Relaxed structures: P-3m1 SrMg2N2(0001) on R-3 MgPSe3(0001)

3 cells of SrMg2N2(0001) on 1 of MgPSe3(0001), with [1-100] along [1-210]; the film is strained by +2.4% and +2.4% in the plane and −1.2% along its normal. The learned potential PET-MAD placed the film on the substrate, for up to three pairs of terminations. DFT then relaxed up to 6 Å on each side of the interface, with the rest of the substrate held and the rest of the film rigid, and the same atoms of each slab alone.

The interface (24 Mg, 18 N, 6 P, 18 Se and 9 Sr atoms), relaxed in r2SCAN+rVV10:
75
Lattice="6.3918 0 0 -3.1959 5.5354 0 0 0 50.4" pbc="T T F"
Se 4.251 0.018 6.777
Se 1.085 1.837 6.777
Se 4.244 3.675 6.778
P 3.195 1.844 7.38
Mg 6.388 0.001 8.501
Mg -0.004 3.691 8.484
P 3.195 1.847 9.593
Se 2.148 0.017 10.199
Se 5.304 1.856 10.202
Se 2.131 3.669 10.198
Se 1.035 1.837 13.486
Se -2.122 3.72 13.486
Se 1.087 5.513 13.486
P 0 0 14.09
Mg 3.196 1.845 15.172
Mg 0 3.69 15.222
P 0 0 16.305
Se 2.109 0.022 16.909
Se 5.318 1.815 16.909
Se 2.161 3.698 16.909
Se 1.054 1.864 20.213
Se -2.11 3.668 20.213
Se 1.033 5.505 20.218
P -0.008 3.679 20.855
Mg 3.187 1.836 21.899
Mg 3.19 5.524 21.878
P -0.01 3.676 23.093
Se 2.098 0.018 23.613
Se 5.303 1.794 23.608
Se 2.159 3.686 23.614
Mg 5.303 1.823 26.464
Mg 2.112 3.671 26.464
Mg -1.089 5.518 26.464
N 3.175 1.826 27.104
N -0.021 3.671 27.075
N 3.175 5.516 27.105
Sr 1.044 1.826 28.781
Sr 4.24 3.671 28.781
Sr 1.044 5.516 28.78
N 5.305 1.826 30.569
N 2.108 3.671 30.569
N -1.087 5.516 30.569
Mg 3.174 1.826 31.11
Mg -0.021 3.671 31.111
Mg 3.174 5.516 31.11
Mg 5.305 1.826 32.745
Mg 2.109 3.671 32.745
Mg -1.087 5.516 32.745
N 3.174 1.826 33.306
N -0.022 3.671 33.306
N 3.174 5.516 33.306
Sr 1.043 1.825 35.064
Sr 4.239 3.67 35.064
Sr 1.043 5.516 35.064
N 5.306 1.827 36.819
N 2.11 3.672 36.819
N -1.086 5.517 36.819
Mg 3.174 1.827 37.38
Mg -0.022 3.672 37.38
Mg 3.174 5.517 37.38
Mg 5.305 1.826 39.002
Mg 2.109 3.671 39.002
Mg -1.087 5.516 39.002
N 3.175 1.828 39.554
N -0.021 3.673 39.554
N 3.175 5.518 39.554
Sr 1.05 1.829 41.316
Sr 4.246 3.674 41.316
Sr 1.05 5.519 41.316
N 5.302 1.827 43.066
N 2.106 3.672 43.066
N -1.09 5.517 43.066
Mg 3.171 1.825 43.634
Mg -0.025 3.67 43.634
Mg 3.171 5.516 43.634

The strained slab of P-3m1 SrMg2N2(0001) alone (18 Mg, 18 N and 9 Sr atoms), relaxed in r2SCAN+rVV10:
45
Lattice="6.3918 0 0 -3.1959 5.5354 0 0 0 30.24" pbc="T T F"
Mg 5.304 1.825 6.549
Mg 2.108 3.671 6.549
Mg -1.088 5.516 6.549
N 3.173 1.825 7.125
N -0.023 3.67 7.125
N 3.173 5.516 7.125
Sr 1.043 1.826 8.863
Sr 4.239 3.671 8.863
Sr 1.043 5.516 8.863
N 5.305 1.826 10.616
N 2.109 3.671 10.616
N -1.087 5.517 10.616
Mg 3.174 1.827 11.178
Mg -0.022 3.672 11.178
Mg 3.174 5.517 11.178
Mg 5.305 1.827 12.803
Mg 2.109 3.672 12.803
Mg -1.087 5.517 12.803
N 3.174 1.826 13.364
N -0.022 3.672 13.364
N 3.174 5.517 13.364
Sr 1.043 1.826 15.122
Sr 4.239 3.671 15.122
Sr 1.043 5.516 15.122
N 5.306 1.827 16.877
N 2.11 3.672 16.877
N -1.086 5.518 16.877
Mg 3.174 1.827 17.438
Mg -0.022 3.672 17.438
Mg 3.174 5.518 17.438
Mg 5.305 1.827 19.06
Mg 2.109 3.672 19.06
Mg -1.087 5.517 19.06
N 3.176 1.829 19.612
N -0.02 3.674 19.612
N 3.176 5.519 19.612
Sr 1.05 1.83 21.373
Sr 4.246 3.675 21.373
Sr 1.05 5.52 21.373
N 5.303 1.827 23.124
N 2.107 3.672 23.124
N -1.089 5.518 23.124
Mg 3.171 1.826 23.692
Mg -0.025 3.671 23.692
Mg 3.171 5.516 23.692
